Relaxed crystal structures

CaZnSn2As4 (I-4), relaxed in r2SCAN+rVV10:
{"group": "I-4", "cell": {"a": 6.154, "c": 11.928}, "sites": [["Ca", "2a", 0, 0, 0], ["Zn", "2c", 0, 0.5, 0.25], ["Sn", "2b", 0, 0, 0.5], ["Sn", "2d", 0, 0.5, 0.75], ["As", "8g", 0.2555, 0.2738, 0.1355]]}

MgZnSn2Sb4 (I-4), relaxed in r2SCAN+rVV10:
{"group": "I-4", "cell": {"a": 6.391, "c": 12.796}, "sites": [["Mg", "2a", 0, 0, 0], ["Zn", "2c", 0, 0.5, 0.25], ["Sn", "2b", 0, 0, 0.5], ["Sn", "2d", 0, 0.5, 0.75], ["Sb", "8g", 0.2355, 0.2605, 0.1292]]}

CaCdSn2As4 (I-4), relaxed in r2SCAN+rVV10:
{"group": "I-4", "cell": {"a": 6.386, "c": 11.659}, "sites": [["Ca", "2a", 0, 0, 0], ["Cd", "2c", 0, 0.5, 0.25], ["Sn", "2b", 0, 0, 0.5], ["Sn", "2d", 0, 0.5, 0.75], ["As", "8g", 0.2709, 0.2611, 0.1298]]}
